Relaxed crystal structures

CoSb (P63/mmc), relaxed in PBE:
{"group": "P6_3/mmc", "cell": {"a": 3.88, "c": 5.195}, "sites": [["Co", "2a", 0, 0, 0], ["Sb", "2c", "1/3", "2/3", 0.25]]}

ThCo (R-3m), relaxed in r2SCAN:
{"group": "R-3m", "cell": {"a": 3.932, "c": 20.687}, "sites": [["Th", "6c", 0, 0, 0.0896], ["Co", "6c", 0, 0, 0.335]]}

CaCo (P63/mmc), relaxed in r2SCAN:
{"group": "P6_3/mmc", "cell": {"a": 4.907, "c": 4.381}, "sites": [["Co", "2a", 0, 0, 0], ["Ca", "2c", "1/3", "2/3", 0.25]]}
